Relaxed structures from a DFT study of SiMe3(OMe) adsorbed on α-quartz SiO2(0001) with 9.7 geminal silanols per nm²

They can include metastable forms and reference structures, such as a clean host or a free molecule. Learned potentials proposed many of the starting structures, and made any amorphous part.

A slab (C4H40O85Si36), relaxed in r2SCAN+rVV10 with the first 56 atoms held:
165
Lattice="12.8783 0 0 -6.4392 11.153 0 0 0 30" pbc="T T F"
O 4.898 0.035 5
H 0.004 0.703 5.009
O 0.299 1.628 5
H 8.283 2.296 5.009
O 8.578 3.221 5
H 3.683 3.89 5.009
O 3.978 4.815 5
H -0.916 5.483 5.009
O -0.621 6.408 5
H 7.363 7.076 5.009
O 7.658 8.001 5
H 2.764 8.669 5.009
O 3.058 9.595 5
H -1.836 10.263 5.009
H 6.634 0.006 5.192
H 2.035 1.599 5.192
H 10.314 3.192 5.192
H 5.714 4.786 5.192
H 1.115 6.379 5.192
H -3.485 7.972 5.192
H 4.794 9.565 5.192
O 7.541 0.274 5.441
O 2.942 1.867 5.441
O -1.658 3.46 5.441
O 6.621 5.053 5.441
O 2.022 6.647 5.441
O -2.578 8.24 5.441
O 5.701 9.833 5.441
Si 4.106 0.968 6.098
Si -0.493 2.562 6.098
Si 7.786 4.155 6.098
Si 3.187 5.748 6.098
Si -1.413 7.341 6.098
Si 6.866 8.935 6.098
Si 2.267 10.528 6.098
O 9.677 0.513 6.697
O 5.077 2.107 6.697
O 0.478 3.7 6.697
O 8.757 5.293 6.697
O 4.157 6.887 6.697
O -0.442 8.48 6.697
O -5.042 10.073 6.697
O -0.869 1.538 7.291
O 7.41 3.131 7.291
O 2.81 4.724 7.291
O -1.789 6.317 7.291
O 6.49 7.911 7.291
O 1.891 9.504 7.291
O -2.709 11.097 7.291
Si 10.744 0.739 7.89
Si 6.144 2.333 7.89
Si 1.545 3.926 7.89
Si -3.054 5.519 7.89
Si 5.224 7.113 7.89
Si 0.625 8.706 7.89
Si -3.974 10.299 7.89
O 6.61 0.915 8.492
O 2.023 2.51 8.491
O 10.317 4.096 8.461
O 5.693 5.694 8.491
O 1.101 7.293 8.499
O -3.505 8.876 8.483
O 4.775 10.47 8.481
O 10.053 1.567 9.088
O 5.465 3.168 9.096
O 0.866 4.764 9.091
O 9.148 6.347 9.099
O 4.545 7.946 9.096
O -0.061 9.55 9.093
O -4.643 11.139 9.099
Si 1.756 1.48 9.707
Si 10.013 3.068 9.668
Si 5.415 4.66 9.703
Si 0.829 6.253 9.707
Si -3.774 7.844 9.696
Si 4.505 9.441 9.694
Si -0.096 11.041 9.711
O 8.547 3.306 10.294
O 4.912 0.119 10.425
O 0.296 1.69 10.371
O 3.96 4.862 10.372
O -0.631 6.457 10.37
O 7.646 8.042 10.363
O 3.056 9.643 10.378
O 7.499 0.12 10.819
O 2.892 1.721 10.834
O -1.75 3.285 10.814
O 6.546 4.895 10.837
O 1.965 6.482 10.836
O -2.633 8.084 10.816
O 5.652 9.684 10.807
Si 7.868 4.208 11.448
Si 4.185 1.056 11.533
Si -0.435 2.63 11.466
Si 3.254 5.777 11.504
Si -1.337 7.396 11.48
Si 6.945 8.992 11.468
Si 2.351 10.585 11.486
O 0.591 3.772 11.948
O 9.861 0.524 11.993
O 8.935 5.305 11.96
O 4.329 6.858 12.03
O -0.259 8.483 11.986
O -4.848 10.075 11.962
O 5.232 2.151 12.082
O 7.485 3.317 12.733
O 3.709 0.208 12.827
O -0.858 1.797 12.789
O 2.788 4.926 12.796
O -1.794 6.57 12.793
O 6.487 8.177 12.784
O 1.896 9.758 12.799
Si 10.778 0.885 13.279
Si 6.222 2.493 13.325
Si 1.502 4.062 13.261
Si -3.05 5.664 13.264
Si 5.262 7.251 13.295
Si 0.649 8.845 13.279
Si -3.968 10.427 13.279
O 6.906 1.21 14.041
O 2.101 2.764 13.986
O -2.314 4.418 13.989
O 6.043 6.038 14.021
O 1.381 7.606 14.014
O -3.21 9.183 13.988
O 5.083 10.784 13.985
H 6.51 0.32 14.132
H 1.681 1.893 14.095
H 10.161 3.546 14.17
H 5.696 5.13 14.199
H 7.939 6.375 14.245
H 0.978 6.724 14.165
H -3.616 8.31 14.166
H -1.245 9.555 14.239
H 4.675 9.912 14.165
H -5.898 11.048 14.244
O 1.494 0.108 14.292
H 8.905 1.568 14.296
O 9.857 1.769 14.303
H -0.346 4.826 14.263
O 0.609 5.015 14.259
O 8.898 6.562 14.265
H 3.391 7.955 14.308
O 4.343 8.16 14.303
O -0.29 9.748 14.274
O 5.489 3.487 14.371
H 4.932 3.149 15.127
H 3.208 5.301 15.403
H 4.828 0.789 16.007
H 3.06 0.926 16.172
O 4.159 2.673 16.442
H 1.049 3.138 16.359
C 3.479 5.379 16.458
H 4.518 5.712 16.513
C 4.021 1.26 16.57
H 2.856 6.159 16.902
Si 3.237 3.757 17.331
C 1.462 3.203 17.366
H 4.11 0.953 17.616
H 1.352 2.228 17.847
H 0.856 3.916 17.931
C 3.92 3.815 19.065
H 4.972 4.106 19.064
H 3.839 2.848 19.565
H 3.373 4.54 19.672

A slab (C4H40O85Si36), relaxed in r2SCAN+rVV10 with the first 56 atoms held:
165
Lattice="12.8783 0 0 -6.4392 11.153 0 0 0 30" pbc="T T F"
O 4.898 0.035 5
H 0.004 0.703 5.009
O 0.299 1.628 5
H 8.283 2.296 5.009
O 8.578 3.221 5
H 3.683 3.89 5.009
O 3.978 4.815 5
H -0.916 5.483 5.009
O -0.621 6.408 5
H 7.363 7.076 5.009
O 7.658 8.001 5
H 2.764 8.669 5.009
O 3.058 9.595 5
H -1.836 10.263 5.009
H 6.634 0.006 5.192
H 2.035 1.599 5.192
H 10.314 3.192 5.192
H 5.714 4.786 5.192
H 1.115 6.379 5.192
H -3.485 7.972 5.192
H 4.794 9.565 5.192
O 7.541 0.274 5.441
O 2.942 1.867 5.441
O -1.658 3.46 5.441
O 6.621 5.053 5.441
O 2.022 6.647 5.441
O -2.578 8.24 5.441
O 5.701 9.833 5.441
Si 4.106 0.968 6.098
Si -0.493 2.562 6.098
Si 7.786 4.155 6.098
Si 3.187 5.748 6.098
Si -1.413 7.341 6.098
Si 6.866 8.935 6.098
Si 2.267 10.528 6.098
O 9.677 0.513 6.697
O 5.077 2.107 6.697
O 0.478 3.7 6.697
O 8.757 5.293 6.697
O 4.157 6.887 6.697
O -0.442 8.48 6.697
O -5.042 10.073 6.697
O -0.869 1.538 7.291
O 7.41 3.131 7.291
O 2.81 4.724 7.291
O -1.789 6.317 7.291
O 6.49 7.911 7.291
O 1.891 9.504 7.291
O -2.709 11.097 7.291
Si 10.744 0.739 7.89
Si 6.144 2.333 7.89
Si 1.545 3.926 7.89
Si -3.054 5.519 7.89
Si 5.224 7.113 7.89
Si 0.625 8.706 7.89
Si -3.974 10.299 7.89
O 6.613 0.914 8.488
O 2.024 2.511 8.492
O 10.319 4.096 8.462
O 5.693 5.694 8.494
O 1.102 7.294 8.501
O -3.508 8.876 8.485
O 4.773 10.468 8.476
O 10.057 1.567 9.09
O 5.465 3.166 9.097
O 0.865 4.765 9.091
O 9.146 6.346 9.098
O 4.541 7.945 9.094
O -0.061 9.551 9.092
O -4.644 11.14 9.098
Si 1.756 1.48 9.708
Si 10.016 3.069 9.669
Si 5.415 4.659 9.704
Si 0.829 6.254 9.709
Si -3.779 7.842 9.696
Si 4.499 9.44 9.69
Si -0.096 11.043 9.708
O 8.549 3.303 10.292
O 4.912 0.127 10.418
O 0.296 1.692 10.373
O 3.958 4.856 10.373
O -0.63 6.462 10.373
O 7.638 8.037 10.359
O 3.051 9.644 10.374
O 7.497 0.123 10.819
O 2.891 1.721 10.836
O -1.748 3.288 10.816
O 6.545 4.89 10.84
O 1.965 6.478 10.838
O -2.64 8.08 10.819
O 5.646 9.686 10.801
Si 7.868 4.201 11.449
Si 4.182 1.051 11.533
Si -0.433 2.632 11.47
Si 3.255 5.773 11.506
Si -1.342 7.396 11.484
Si 6.939 8.993 11.46
Si 2.348 10.586 11.484
O -4.853 10.076 11.948
O 9.859 0.523 11.992
O 0.594 3.77 11.958
O 8.933 5.297 11.963
O 4.335 6.854 12.024
O -0.272 8.49 11.992
O 5.22 2.145 12.1
O 7.483 3.304 12.729
O 3.708 0.186 12.815
O -0.86 1.795 12.79
O 2.794 4.927 12.803
O -1.795 6.564 12.793
O 6.48 8.189 12.783
O 1.894 9.755 12.796
Si 10.775 0.884 13.279
Si 6.217 2.495 13.334
Si 1.513 4.054 13.267
Si -3.049 5.656 13.266
Si 5.261 7.255 13.292
Si 0.645 8.847 13.28
Si -3.972 10.41 13.269
O 2.118 2.75 13.975
O -2.31 4.411 13.99
O 6.045 6.055 14.032
O 1.384 7.6 13.999
O -3.224 9.16 13.971
O 5.079 10.782 13.986
O 6.902 1.22 14.062
H 1.699 1.875 14.069
H 6.496 0.338 14.181
H 10.163 3.541 14.173
H 5.729 5.125 14.167
H 7.935 6.368 14.245
H 0.98 6.719 14.154
H -3.632 8.288 14.153
H 4.668 9.912 14.167
H -5.895 11.043 14.239
O 1.497 0.101 14.282
H 8.901 1.568 14.296
O 9.854 1.766 14.303
H -0.333 4.809 14.279
O 0.622 4.999 14.276
O 8.896 6.549 14.269
H 3.368 7.963 14.26
O 4.324 8.149 14.298
H -1.232 9.561 14.279
O -0.276 9.747 14.291
O 5.503 3.526 14.356
H 4.894 3.316 15.115
H 4.004 0.755 15.313
H 4.033 5.408 16.043
H 1.194 2.102 16.346
H 2.41 4.715 16.276
C 4.224 0.647 16.377
H 5.309 0.62 16.499
O 4.016 3.405 16.466
C 3.444 4.7 16.628
H -2.616 10.838 16.702
C 1.616 2.043 17.349
Si 3.476 2.064 17.315
H 3.476 5.012 17.676
H 1.258 1.119 17.81
H 1.217 2.875 17.935
C 4.134 2.161 19.056
H 5.225 2.21 19.063
H 3.836 1.281 19.632
H 3.753 3.038 19.585

A slab (C4H40O85Si36), relaxed in r2SCAN+rVV10 with the first 56 atoms held:
165
Lattice="12.8783 0 0 -6.4392 11.153 0 0 0 30" pbc="T T F"
O 4.898 0.035 5
H 0.004 0.703 5.009
O 0.299 1.628 5
H 8.283 2.296 5.009
O 8.578 3.221 5
H 3.683 3.89 5.009
O 3.978 4.815 5
H -0.916 5.483 5.009
O -0.621 6.408 5
H 7.363 7.076 5.009
O 7.658 8.001 5
H 2.764 8.669 5.009
O 3.058 9.595 5
H -1.836 10.263 5.009
H 6.634 0.006 5.192
H 2.035 1.599 5.192
H 10.314 3.192 5.192
H 5.714 4.786 5.192
H 1.115 6.379 5.192
H -3.485 7.972 5.192
H 4.794 9.565 5.192
O 7.541 0.274 5.441
O 2.942 1.867 5.441
O -1.658 3.46 5.441
O 6.621 5.053 5.441
O 2.022 6.647 5.441
O -2.578 8.24 5.441
O 5.701 9.833 5.441
Si 4.106 0.968 6.098
Si -0.493 2.562 6.098
Si 7.786 4.155 6.098
Si 3.187 5.748 6.098
Si -1.413 7.341 6.098
Si 6.866 8.935 6.098
Si 2.267 10.528 6.098
O 9.677 0.513 6.697
O 5.077 2.107 6.697
O 0.478 3.7 6.697
O 8.757 5.293 6.697
O 4.157 6.887 6.697
O -0.442 8.48 6.697
O -5.042 10.073 6.697
O -0.869 1.538 7.291
O 7.41 3.131 7.291
O 2.81 4.724 7.291
O -1.789 6.317 7.291
O 6.49 7.911 7.291
O 1.891 9.504 7.291
O -2.709 11.097 7.291
Si 10.744 0.739 7.89
Si 6.144 2.333 7.89
Si 1.545 3.926 7.89
Si -3.054 5.519 7.89
Si 5.224 7.113 7.89
Si 0.625 8.706 7.89
Si -3.974 10.299 7.89
O 6.639 0.91 8.461
O 2.014 2.507 8.495
O 10.301 4.107 8.501
O 5.691 5.69 8.485
O 1.092 7.282 8.476
O -3.505 8.88 8.488
O 4.784 10.477 8.492
O 10.064 1.578 9.091
O 5.466 3.159 9.098
O 0.862 4.758 9.094
O 9.138 6.363 9.092
O 4.554 7.954 9.098
O -0.061 9.534 9.09
O -4.653 11.132 9.097
Si 1.735 1.472 9.705
Si 10.028 3.067 9.708
Si 5.419 4.656 9.696
Si 0.82 6.254 9.69
Si -3.775 7.856 9.708
Si 4.515 9.447 9.709
Si -0.103 11.036 9.669
O 4.869 0.117 10.292
O 0.279 1.67 10.374
O 8.569 3.275 10.373
O 3.959 4.851 10.36
O -0.628 6.457 10.374
O 7.672 8.093 10.418
O 3.056 9.66 10.373
O 7.451 0.103 10.816
O 2.865 1.703 10.84
O -1.714 3.291 10.838
O 6.559 4.894 10.818
O 1.967 6.5 10.801
O -2.622 8.09 10.819
O 5.651 9.687 10.836
Si 4.188 1.014 11.449
Si -0.424 2.587 11.506
Si 7.857 4.21 11.483
Si 3.26 5.808 11.46
Si -1.331 7.399 11.484
Si 6.942 9.017 11.533
Si 2.327 10.599 11.47
O 4.347 6.891 11.948
O 9.793 0.584 11.957
O 5.254 2.11 11.964
O 0.656 3.668 12.023
O 8.928 5.303 11.992
O -0.259 8.49 11.992
O -4.898 10.111 12.1
O 3.805 0.117 12.729
O -0.885 1.741 12.803
O 7.404 3.378 12.793
O 2.8 5.004 12.783
O -1.786 6.57 12.796
O 6.468 8.154 12.816
O 1.899 9.762 12.79
Si 10.712 0.868 13.267
Si 6.15 2.47 13.266
Si 1.581 4.069 13.291
Si -3.034 5.661 13.28
Si 5.226 7.225 13.269
Si 0.657 8.851 13.279
Si -3.902 10.462 13.334
O 6.889 1.225 13.99
O 2.367 2.87 14.032
O -2.296 4.414 13.999
O 5.975 5.974 13.972
O 1.399 7.596 13.986
O 4.878 10.717 13.975
O -3.218 9.188 14.064
H 4.459 9.842 14.068
H 6.484 0.355 14.173
H 2.051 1.939 14.166
H 4.256 3.182 14.245
H 10.179 3.534 14.153
H 5.567 5.103 14.153
H 0.988 6.727 14.167
H 3.304 7.857 14.239
H -3.624 8.305 14.182
H 8.866 1.623 14.278
O 9.821 1.813 14.276
O 5.216 3.364 14.268
H -0.311 4.777 14.259
O 0.644 4.963 14.298
H 7.967 6.375 14.278
O 8.922 6.561 14.29
O 4.256 8.069 14.281
H -1.218 9.535 14.296
O -0.265 9.733 14.303
O 1.823 0.343 14.354
H 1.212 0.136 15.112
H 6.756 8.732 15.318
H 0.352 2.236 16.026
H 11.607 1.547 16.267
H 3.947 10.08 16.345
C 6.977 8.63 16.383
O 0.332 0.235 16.46
H -4.815 8.606 16.504
C -0.236 1.532 16.617
H 6.578 7.669 16.713
C 4.369 10.031 17.348
Si 6.229 10.051 17.314
H -0.201 1.849 17.663
H 4.011 9.112 17.818
H 3.971 10.869 17.926
H -4.902 10.206 19.064
C 6.886 10.156 19.055
H 6.587 9.279 19.635
H 6.504 11.035 19.579

A slab (C4H40O85Si36), relaxed in r2SCAN+rVV10 with the first 56 atoms held:
165
Lattice="12.8783 0 0 -6.4392 11.153 0 0 0 30" pbc="T T F"
O 4.898 0.035 5
H 0.004 0.703 5.009
O 0.299 1.628 5
H 8.283 2.296 5.009
O 8.578 3.221 5
H 3.683 3.89 5.009
O 3.978 4.815 5
H -0.916 5.483 5.009
O -0.621 6.408 5
H 7.363 7.076 5.009
O 7.658 8.001 5
H 2.764 8.669 5.009
O 3.058 9.595 5
H -1.836 10.263 5.009
H 6.634 0.006 5.192
H 2.035 1.599 5.192
H 10.314 3.192 5.192
H 5.714 4.786 5.192
H 1.115 6.379 5.192
H -3.485 7.972 5.192
H 4.794 9.565 5.192
O 7.541 0.274 5.441
O 2.942 1.867 5.441
O -1.658 3.46 5.441
O 6.621 5.053 5.441
O 2.022 6.647 5.441
O -2.578 8.24 5.441
O 5.701 9.833 5.441
Si 4.106 0.968 6.098
Si -0.493 2.562 6.098
Si 7.786 4.155 6.098
Si 3.187 5.748 6.098
Si -1.413 7.341 6.098
Si 6.866 8.935 6.098
Si 2.267 10.528 6.098
O 9.677 0.513 6.697
O 5.077 2.107 6.697
O 0.478 3.7 6.697
O 8.757 5.293 6.697
O 4.157 6.887 6.697
O -0.442 8.48 6.697
O -5.042 10.073 6.697
O -0.869 1.538 7.291
O 7.41 3.131 7.291
O 2.81 4.724 7.291
O -1.789 6.317 7.291
O 6.49 7.911 7.291
O 1.891 9.504 7.291
O -2.709 11.097 7.291
Si 10.744 0.739 7.89
Si 6.144 2.333 7.89
Si 1.545 3.926 7.89
Si -3.054 5.519 7.89
Si 5.224 7.113 7.89
Si 0.625 8.706 7.89
Si -3.974 10.299 7.89
O 6.613 0.914 8.488
O 2.024 2.511 8.492
O 10.32 4.096 8.461
O 5.693 5.694 8.494
O 1.102 7.295 8.502
O -3.508 8.876 8.485
O 4.773 10.468 8.476
O 10.057 1.567 9.09
O 5.465 3.166 9.097
O 0.865 4.765 9.091
O 9.146 6.345 9.098
O 4.541 7.945 9.094
O -0.061 9.551 9.092
O -4.643 11.14 9.098
Si 1.756 1.48 9.709
Si 10.017 3.069 9.669
Si 5.414 4.659 9.704
Si 0.828 6.253 9.709
Si -3.779 7.842 9.696
Si 4.5 9.44 9.69
Si -0.095 11.043 9.708
O 8.549 3.304 10.291
O 4.912 0.127 10.418
O 0.296 1.692 10.373
O 3.958 4.856 10.373
O -0.63 6.462 10.373
O 7.638 8.037 10.359
O 3.051 9.644 10.373
O 7.497 0.123 10.819
O 2.891 1.721 10.836
O -1.748 3.288 10.816
O 6.545 4.89 10.839
O 1.965 6.477 10.839
O -2.64 8.08 10.819
O 5.646 9.685 10.802
Si 7.868 4.202 11.448
Si 4.183 1.051 11.533
Si -0.433 2.631 11.47
Si 3.254 5.772 11.506
Si -1.342 7.396 11.483
Si 6.939 8.992 11.461
Si 2.348 10.586 11.483
O -4.853 10.076 11.949
O 9.86 0.523 11.992
O 0.595 3.769 11.959
O 8.933 5.298 11.963
O 4.335 6.853 12.024
O -0.271 8.489 11.992
O 5.221 2.144 12.1
O 7.485 3.304 12.728
O 3.708 0.186 12.815
O -0.86 1.794 12.79
O 2.795 4.926 12.803
O -1.795 6.564 12.793
O 6.48 8.187 12.783
O 1.895 9.755 12.795
Si 10.775 0.883 13.279
Si 6.219 2.494 13.333
Si 1.513 4.054 13.268
Si -3.049 5.656 13.266
Si 5.261 7.253 13.292
Si 0.647 8.846 13.279
Si -3.972 10.41 13.268
O 2.116 2.752 13.982
O -2.31 4.411 13.989
O 6.045 6.053 14.032
O 1.385 7.599 13.998
O -3.223 9.159 13.97
O 5.079 10.781 13.986
O 6.906 1.218 14.058
H 1.699 1.875 14.072
H 6.5 0.336 14.178
H 10.163 3.54 14.172
H 5.729 5.124 14.168
H 7.936 6.367 14.245
H 0.982 6.719 14.153
H -3.631 8.288 14.152
H 4.668 9.912 14.167
H -5.893 11.043 14.24
O 1.498 0.101 14.282
H 8.9 1.567 14.295
O 9.854 1.765 14.303
H -0.333 4.811 14.278
O 0.622 5.002 14.275
O 8.896 6.549 14.269
H 3.369 7.963 14.26
O 4.324 8.148 14.299
H -1.23 9.561 14.279
O -0.274 9.747 14.29
O 5.505 3.523 14.357
H 4.902 3.307 15.119
H 4.027 0.734 15.309
H 4.017 5.383 16.042
H 2.406 4.67 16.291
C 4.255 0.624 16.372
H 1.218 2.058 16.367
H 5.341 0.602 16.486
O 4.03 3.381 16.471
C 3.443 4.669 16.635
H -2.577 10.811 16.697
Si 3.506 2.033 17.32
C 1.647 1.999 17.367
H 3.479 4.984 17.682
H 1.299 1.07 17.826
H 1.246 2.825 17.959
C 4.18 2.127 19.055
H 5.27 2.183 19.052
H 3.893 1.243 19.63
H 3.799 3 19.591

A slab (C4H40O85Si36), relaxed in r2SCAN+rVV10 with the first 56 atoms held:
165
Lattice="12.8783 0 0 -6.4392 11.153 0 0 0 30" pbc="T T F"
O 4.898 0.035 5
H 0.004 0.703 5.009
O 0.299 1.628 5
H 8.283 2.296 5.009
O 8.578 3.221 5
H 3.683 3.89 5.009
O 3.978 4.815 5
H -0.916 5.483 5.009
O -0.621 6.408 5
H 7.363 7.076 5.009
O 7.658 8.001 5
H 2.764 8.669 5.009
O 3.058 9.595 5
H -1.836 10.263 5.009
H 6.634 0.006 5.192
H 2.035 1.599 5.192
H 10.314 3.192 5.192
H 5.714 4.786 5.192
H 1.115 6.379 5.192
H -3.485 7.972 5.192
H 4.794 9.565 5.192
O 7.541 0.274 5.441
O 2.942 1.867 5.441
O -1.658 3.46 5.441
O 6.621 5.053 5.441
O 2.022 6.647 5.441
O -2.578 8.24 5.441
O 5.701 9.833 5.441
Si 4.106 0.968 6.098
Si -0.493 2.562 6.098
Si 7.786 4.155 6.098
Si 3.187 5.748 6.098
Si -1.413 7.341 6.098
Si 6.866 8.935 6.098
Si 2.267 10.528 6.098
O 9.677 0.513 6.697
O 5.077 2.107 6.697
O 0.478 3.7 6.697
O 8.757 5.293 6.697
O 4.157 6.887 6.697
O -0.442 8.48 6.697
O -5.042 10.073 6.697
O -0.869 1.538 7.291
O 7.41 3.131 7.291
O 2.81 4.724 7.291
O -1.789 6.317 7.291
O 6.49 7.911 7.291
O 1.891 9.504 7.291
O -2.709 11.097 7.291
Si 10.744 0.739 7.89
Si 6.144 2.333 7.89
Si 1.545 3.926 7.89
Si -3.054 5.519 7.89
Si 5.224 7.113 7.89
Si 0.625 8.706 7.89
Si -3.974 10.299 7.89
O 6.599 0.91 8.492
O 2.012 2.505 8.484
O 10.301 4.102 8.492
O 5.706 5.695 8.482
O 1.097 7.282 8.472
O -3.5 8.88 8.488
O 4.776 10.47 8.479
O 10.077 1.577 9.1
O 5.467 3.171 9.094
O 0.873 4.76 9.1
O 9.144 6.352 9.094
O 4.547 7.947 9.097
O -0.054 9.537 9.098
O -4.655 11.136 9.093
Si 1.751 1.475 9.702
Si 10.045 3.07 9.71
Si 5.435 4.664 9.695
Si 0.831 6.258 9.692
Si -3.771 7.845 9.698
Si 4.511 9.442 9.697
Si -0.105 11.029 9.706
O 4.89 0.066 10.404
O 0.309 1.685 10.398
O 8.594 3.272 10.391
O 3.982 4.883 10.366
O -0.62 6.463 10.37
O 7.651 8.046 10.37
O 3.059 9.65 10.375
O 7.487 0.119 10.815
O 2.903 1.718 10.807
O -1.685 3.311 10.825
O 6.578 4.892 10.816
O 1.979 6.515 10.801
O -2.628 8.075 10.818
O 5.658 9.686 10.81
Si 4.176 1.021 11.502
Si -0.395 2.626 11.51
Si 7.872 4.212 11.491
Si 3.277 5.835 11.465
Si -1.327 7.4 11.483
Si 6.959 9.006 11.473
Si 2.348 10.596 11.476
O 9.851 0.545 11.976
O 5.256 2.114 11.992
O 0.678 3.71 12.033
O 8.934 5.311 12.004
O 4.351 6.927 11.969
O -0.252 8.491 11.986
O -4.829 10.09 11.954
O 3.703 0.227 12.826
O -0.871 1.793 12.812
O 7.412 3.384 12.802
O 2.823 5.013 12.777
O -1.764 6.556 12.791
O 6.505 8.192 12.796
O 1.901 9.776 12.796
Si 10.749 0.893 13.281
Si 6.15 2.495 13.287
Si 1.591 4.111 13.314
Si -3.015 5.658 13.285
Si 5.256 7.28 13.269
Si 0.65 8.871 13.279
Si -3.932 10.383 13.282
O -3.068 9.133 13.865
O 6.87 1.259 14.045
O -2.271 4.408 13.993
O 5.995 6.029 13.982
O 1.393 7.633 14.013
O 5.028 10.793 14.006
O 2.345 2.89 14.05
H 6.475 0.373 14.183
H 4.247 3.264 14.192
H 10.193 3.544 14.19
H 5.583 5.16 14.16
H 0.987 6.761 14.19
H -3.49 8.3 14.155
H -1.247 9.567 14.215
H 4.626 9.916 14.169
H -5.855 11.012 14.231
H 8.86 1.604 14.261
O 9.815 1.792 14.283
O 5.211 3.412 14.267
H -0.302 4.815 14.273
O 0.651 5.015 14.307
H 7.996 6.39 14.284
O 8.956 6.551 14.313
H 3.365 7.968 14.261
O 4.319 8.165 14.28
O -0.292 9.77 14.27
O -4.903 10.994 14.419
H 2.091 2.509 14.932
H -0.596 2.41 15.511
H 4.099 1.615 16.052
H 3.151 0.163 16.454
O 2.13 1.973 16.489
C -0.542 2.724 16.557
H -0.335 3.795 16.575
H 6.545 10.672 16.638
C 3.318 1.215 16.7
H 11.349 2.56 16.993
Si 0.772 1.766 17.449
C -6.09 11.114 17.604
H 3.656 1.3 17.737
H -5.269 10.539 18.039
H 5.922 10.99 18.26
C 1.13 2.483 19.133
H 1.431 3.53 19.058
H 1.926 1.94 19.647
H 0.243 2.435 19.769
